Relaxed structures from a DFT study of gaseous CH2(SiMe3)2; name: bis(trimethylsilyl)methane

They can include metastable forms and fragments. An ion may have rearranged or come apart. Learned potentials proposed many of the starting structures.

The neutral form of the molecule with SMILES C[Si](C)(C)C[Si](C)(C)C (7 C, 20 H and 2 Si atoms, singlet), relaxed in ωB97X-D3(BJ):
29
pbc="F F F"
C -1.355 -2.859 0.987
Si -0.707 -1.456 -0.078
C 0.293 -2.191 -1.484
C -2.174 -0.523 -0.783
C 0.377 -0.349 0.971
Si 0.811 1.36 0.345
C 2.259 2.023 1.338
C -0.646 2.518 0.574
C 1.3 1.332 -1.466
H -1.975 -3.555 0.399
H -0.526 -3.435 1.428
H -1.974 -2.475 1.815
H 1.159 -2.751 -1.098
H -0.323 -2.891 -2.072
H 0.67 -1.417 -2.17
H -2.769 -0.049 0.015
H -2.837 -1.213 -1.331
H -1.86 0.266 -1.485
H 1.317 -0.899 1.16
H -0.106 -0.221 1.956
H 2.019 2.054 2.413
H 2.527 3.044 1.022
H 3.15 1.386 1.212
H -0.952 2.559 1.632
H -0.38 3.541 0.263
H -1.52 2.203 -0.017
H 1.625 2.335 -1.789
H 2.135 0.636 -1.645
H 0.462 1.029 -2.113

The cation of the molecule with SMILES C[Si](C)(C)C[Si](C)(C)C (7 C, 20 H and 2 Si atoms, charge +1, doublet), relaxed in ωB97X-D3(BJ):
29
pbc="F F F"
C -2.145 -0.671 -0.617
Si -0.411 -1.304 -0.728
C -0.291 -3.088 -0.151
C 0.398 -1.047 -2.37
C 0.783 -0.663 0.702
Si 0.443 1.28 0.757
C 0.443 2.101 -0.9
C 2.03 1.626 1.698
C -1.061 1.608 1.778
H -2.759 -1.28 -1.301
H -2.565 -0.786 0.393
H -2.252 0.376 -0.935
H -0.753 -3.246 0.833
H -0.871 -3.652 -0.906
H 0.739 -3.471 -0.147
H 0.27 -0.031 -2.766
H -0.072 -1.739 -3.089
H 1.472 -1.286 -2.34
H 1.806 -0.94 0.413
H 0.553 -1.053 1.703
H 1.323 1.826 -1.5
H 0.491 3.189 -0.724
H -0.467 1.91 -1.486
H 2.93 1.413 1.104
H 1.993 2.713 1.899
H 2.084 1.098 2.66
H -1.019 2.659 2.113
H -2.001 1.481 1.226
H -1.09 0.978 2.68

The neutral form of the molecule with SMILES C[Si](C)(C)[CH][Si](C)(C)C (7 C, 19 H and 2 Si atoms, doublet), relaxed in ωB97X-D3(BJ):
28
pbc="F F F"
C -1.376 0.576 -1.837
Si -1.641 -0.212 -0.154
C -2.923 -1.571 -0.308
C -2.27 1.098 1.034
C -0.047 -0.913 0.48
Si 1.624 -0.127 0.332
C 2.805 -0.885 1.575
C 2.297 -0.398 -1.4
C 1.497 1.718 0.651
H -1.02 -0.164 -2.571
H -0.637 1.391 -1.794
H -2.32 1 -2.215
H -3.11 -2.048 0.668
H -3.882 -1.171 -0.677
H -2.591 -2.354 -1.008
H -1.548 1.922 1.138
H -2.445 0.673 2.036
H -3.222 1.522 0.674
H -0.1 -1.883 0.993
H 3.807 -0.433 1.497
H 2.446 -0.734 2.606
H 2.909 -1.969 1.41
H 2.393 -1.472 -1.624
H 1.635 0.047 -2.159
H 3.294 0.062 -1.505
H 2.487 2.194 0.558
H 0.821 2.21 -0.066
H 1.118 1.919 1.665

The cation of the molecule with SMILES C[Si](C)(C)[CH][Si](C)(C)C (7 C, 19 H and 2 Si atoms, charge +1, singlet), relaxed in ωB97X-D3(BJ):
28
pbc="F F F"
C -2.037 0.869 -1.246
Si -1.042 -0.516 -0.541
C -1.536 -2.221 -1.035
C -1.199 0.775 2.074
C -0.465 -0.252 1.199
Si 1.173 0.212 0.464
C 2.624 -0.85 0.868
C 0.821 -0.407 -1.497
C 1.484 2.028 0.36
H -2.226 0.726 -2.321
H -1.555 1.847 -1.103
H -3.013 0.903 -0.734
H -0.841 -2.978 -0.641
H -2.534 -2.432 -0.616
H -1.599 -2.33 -2.129
H -1.293 1.748 1.568
H -0.668 0.948 3.022
H -2.216 0.436 2.325
H -0.367 -1.232 1.693
H 3.472 -0.66 0.194
H 2.951 -0.621 1.896
H 2.37 -1.92 0.829
H 1.205 -1.428 -1.612
H 0.18 -0.185 -2.371
H 1.648 0.294 -1.714
H 2.401 2.249 -0.207
H 0.647 2.572 -0.103
H 1.615 2.427 1.379

The anion of the molecule with SMILES C[Si](C)(C)[CH][Si](C)(C)C (7 C, 19 H and 2 Si atoms, charge -1, singlet), relaxed in ωB97X-D3(BJ):
28
pbc="F F F"
C -3.012 -1.335 0.638
Si -1.574 -0.268 -0.002
C -2.24 1.519 0.065
C -1.513 -0.611 -1.88
C -0.068 -0.577 0.899
Si 1.548 0.003 0.434
C 1.506 1.68 -0.463
C 2.732 0.234 1.908
C 2.56 -1.102 -0.757
H -3.191 -1.136 1.709
H -2.775 -2.408 0.531
H -3.948 -1.133 0.089
H -1.488 2.226 -0.326
H -3.166 1.643 -0.525
H -2.448 1.805 1.11
H -1.282 -1.675 -2.062
H -0.712 -0.018 -2.356
H -2.463 -0.366 -2.388
H -0.12 -1.359 1.671
H 2.519 1.992 -0.773
H 0.877 1.632 -1.368
H 1.087 2.461 0.193
H 2.338 0.998 2.599
H 2.82 -0.711 2.473
H 3.746 0.536 1.589
H 3.553 -0.678 -0.999
H 2.711 -2.101 -0.31
H 2.004 -1.247 -1.699

The neutral form of the molecule with SMILES C[Si](C)C[Si](C)(C)C (6 C, 17 H and 2 Si atoms, doublet), relaxed in ωB97X-D3(BJ):
25
pbc="F F F"
C 1.913 -1.366 -1.297
Si 2.143 -0.081 0.059
C 2.413 1.614 -0.713
C 0.711 -0.045 1.269
Si -1.028 -0.072 0.56
C -2.232 0.463 1.896
C -1.47 -1.81 0.017
C -1.195 1.098 -0.896
H 1.721 -2.366 -0.877
H 1.066 -1.103 -1.954
H 2.816 -1.43 -1.925
H 3.319 1.617 -1.338
H 2.533 2.387 0.061
H 1.561 1.902 -1.352
H 0.824 0.864 1.885
H 0.793 -0.902 1.959
H -3.271 0.43 1.532
H -2.023 1.493 2.229
H -2.161 -0.195 2.777
H -2.513 -1.848 -0.339
H -0.823 -2.167 -0.797
H -1.379 -2.519 0.857
H -0.901 2.123 -0.622
H -0.574 0.783 -1.749
H -2.242 1.129 -1.24

The cation of the molecule with SMILES C[Si](C)C[Si](C)(C)C (6 C, 17 H and 2 Si atoms, charge +1, singlet), relaxed in ωB97X-D3(BJ):
25
pbc="F F F"
C 1.859 -1.369 -1.248
Si 1.298 -0.054 -0.084
C 2.403 1.402 0.14
C 0.396 -0.671 1.405
Si -1.164 -0.173 0.545
C -2.156 1.172 1.32
C -2.092 -1.565 -0.229
C -0.316 0.882 -1.043
H 1.061 -2.094 -1.468
H 2.226 -0.95 -2.198
H 2.69 -1.922 -0.78
H 3.332 1.064 0.628
H 1.945 2.167 0.785
H 2.674 1.863 -0.822
H 0.6 -0.088 2.313
H 0.497 -1.747 1.595
H -2.901 1.584 0.622
H -1.518 1.991 1.684
H -2.697 0.755 2.186
H -2.91 -1.206 -0.873
H -1.437 -2.219 -0.824
H -2.538 -2.181 0.57
H -0.3 1.946 -0.776
H 0.336 0.745 -1.925
H -1.289 0.667 -1.522

The anion of the molecule with SMILES C[Si](C)C[Si](C)(C)C (6 C, 17 H and 2 Si atoms, charge -1, singlet), relaxed in ωB97X-D3(BJ):
25
pbc="F F F"
C 1.173 2.326 -0.793
Si 1.597 0.438 -1.004
C 3.38 0.51 -0.228
C 0.661 -0.243 0.585
Si -1.087 -0.724 0.25
C -1.152 -2.291 -0.791
C -2.055 -1.084 1.843
C -2.048 0.617 -0.657
H 0.131 2.56 -1.072
H 1.332 2.672 0.249
H 1.826 2.93 -1.45
H 3.384 1.026 0.754
H 4.078 1.046 -0.897
H 3.789 -0.507 -0.08
H 1.199 -1.152 0.915
H 0.729 0.496 1.409
H -0.69 -3.137 -0.255
H -0.583 -2.128 -1.72
H -2.189 -2.57 -1.047
H -1.571 -1.891 2.419
H -2.091 -0.189 2.487
H -3.093 -1.392 1.629
H -1.569 0.824 -1.628
H -3.092 0.307 -0.836
H -2.059 1.556 -0.08

The neutral form of the molecule with SMILES [CH2][Si](C)(C)C[Si](C)(C)C (7 C, 19 H and 2 Si atoms, doublet), relaxed in ωB97X-D3(BJ):
28
pbc="F F F"
C 1.412 1.286 -1.396
Si 1.643 0.216 0.1
C 2.959 0.99 1.189
C 2.212 -1.483 -0.449
C 0.055 0.064 1.085
Si -1.538 -0.123 0.12
C -1.357 -1.374 -1.266
C -2.034 1.532 -0.606
C -2.894 -0.709 1.278
H 1.2 0.887 -2.394
H 1.45 2.382 -1.352
H 2.67 2.011 1.49
H 3.102 0.398 2.108
H 3.928 1.053 0.668
H 1.491 -1.957 -1.131
H 3.18 -1.419 -0.97
H 2.341 -2.149 0.42
H 0.17 -0.796 1.768
H -0.049 0.96 1.722
H -2.323 -1.52 -1.776
H -1.028 -2.354 -0.884
H -0.628 -1.039 -2.02
H -2.987 1.45 -1.153
H -1.27 1.904 -1.307
H -2.164 2.288 0.185
H -2.65 -1.694 1.708
H -3.033 -0.003 2.113
H -3.858 -0.801 0.751

The cation of the molecule with SMILES [CH2][Si](C)(C)C[Si](C)(C)C (7 C, 19 H and 2 Si atoms, charge +1, singlet), relaxed in ωB97X-D3(BJ):
28
pbc="F F F"
C 0.251 0.704 -1.68
Si 1.454 0.114 -0.364
C 1.823 1.474 0.853
C 2.981 -0.656 -1.077
C 0.458 -1.249 0.569
Si -1.284 -0.838 0.775
C -2.527 -1.518 -0.388
C -0.95 1.431 -1.077
C -1.87 -0.064 2.332
H -0.067 -0.168 -2.276
H 0.764 1.376 -2.387
H 0.915 1.888 1.32
H 2.481 1.112 1.659
H 2.344 2.305 0.351
H 2.736 -1.452 -1.798
H 3.581 0.103 -1.605
H 3.614 -1.092 -0.288
H 0.555 -2.167 -0.033
H 0.944 -1.391 1.548
H -3.435 -0.9 -0.431
H -2.822 -2.521 -0.026
H -2.113 -1.642 -1.4
H -1.859 1.392 -1.694
H -0.724 2.484 -0.853
H -1.262 1.059 -0.057
H -2.102 -0.875 3.048
H -1.095 0.569 2.791
H -2.79 0.521 2.186

The anion of the molecule with SMILES [CH2][Si](C)(C)C[Si](C)(C)C (7 C, 19 H and 2 Si atoms, charge -1, singlet), relaxed in ωB97X-D3(BJ):
28
pbc="F F F"
C 1.506 -1.081 -1.548
Si 1.663 -0.007 -0.142
C 2.012 -0.984 1.457
C 3.035 1.343 -0.063
C 0.09 1.032 0.175
Si -1.516 0.128 -0.044
C -1.54 -1.558 0.78
C -1.949 -0.075 -1.859
C -2.917 1.138 0.746
H 1.172 -0.668 -2.514
H 2.261 -1.875 -1.677
H 2.955 -1.548 1.337
H 1.216 -1.712 1.674
H 2.129 -0.316 2.329
H 2.94 2.029 -0.923
H 4.033 0.873 -0.126
H 2.995 1.945 0.865
H 0.094 1.885 -0.529
H 0.15 1.466 1.19
H -2.527 -2.039 0.658
H -0.77 -2.186 0.304
H -1.323 -1.486 1.859
H -1.171 -0.694 -2.33
H -2.93 -0.566 -1.983
H -1.985 0.901 -2.372
H -2.981 2.143 0.293
H -3.896 0.644 0.615
H -2.746 1.27 1.828
